Relaxed crystal structures

CuUO4 (P21/c), relaxed in r2SCAN:
{"group": "P2_1/c", "cell": {"a": 5.454, "b": 4.976, "c": 6.232, "beta": 111.58}, "sites": [["Cu", "2a", 0, 0, 0], ["U", "2d", 0.5, 0, 0.5], ["O", "4e", 0.1871, 0.2067, 0.4242], ["O", "4e", 0.3302, 0.6813, 0.6603]]}

CuNi4O5 (I4/m), relaxed in r2SCAN:
{"group": "I4/m", "cell": {"a": 6.634, "c": 4.137}, "sites": [["Cu", "2a", 0, 0, 0], ["Ni", "8h", 0.1994, 0.3982, 0], ["O", "2b", 0, 0, 0.5], ["O", "8h", 0.3047, 0.103, 0]]}

Fe2UO6 (P42/mnm), relaxed in r2SCAN:
{"group": "P4_2/mnm", "cell": {"a": 4.709, "c": 9.445}, "sites": [["U", "2a", 0, 0, 0], ["Fe", "4e", 0, 0, 0.3314], ["O", "4f", 0.3102, 0.3102, 0], ["O", "8j", 0.3014, 0.3014, 0.3284]]}

Fe2UO6 (P-31m), relaxed in r2SCAN:
{"group": "P-31m", "cell": {"a": 5.051, "c": 4.659}, "sites": [["U", "1a", 0, 0, 0], ["Fe", "2d", "1/3", "2/3", 0.5], ["O", "6k", 0.3375, 0, 0.264]]}

Fe2UO6 (C2/m), relaxed in r2SCAN:
{"group": "C2/m", "cell": {"a": 10.028, "b": 3.69, "c": 6.54, "beta": 119.15}, "sites": [["U", "2a", 0, 0, 0], ["Fe", "4i", 0.8191, 0, 0.3884], ["O", "4i", 0.9783, 0, 0.291], ["O", "4i", 0.6365, 0, 0.0717], ["O", "4i", 0.2626, 0, 0.3727]]}

Fe2UO6 (P-31c), relaxed in r2SCAN:
{"group": "P-31c", "cell": {"a": 5.208, "c": 8.774}, "sites": [["Fe", "2b", 0, 0, 0], ["Fe", "2c", "1/3", "2/3", 0.25], ["U", "2d", "2/3", "1/3", 0.25], ["O", "12i", 0.3242, 0.9894, 0.128]]}

Fe2UO6 (P42/mnm), relaxed in r2SCAN+U:
{"group": "P4_2/mnm", "cell": {"a": 4.739, "c": 9.447}, "sites": [["U", "2a", 0, 0, 0], ["Fe", "4e", 0, 0, 0.3331], ["O", "4f", 0.3108, 0.3108, 0], ["O", "8j", 0.3026, 0.3026, 0.3295]]}
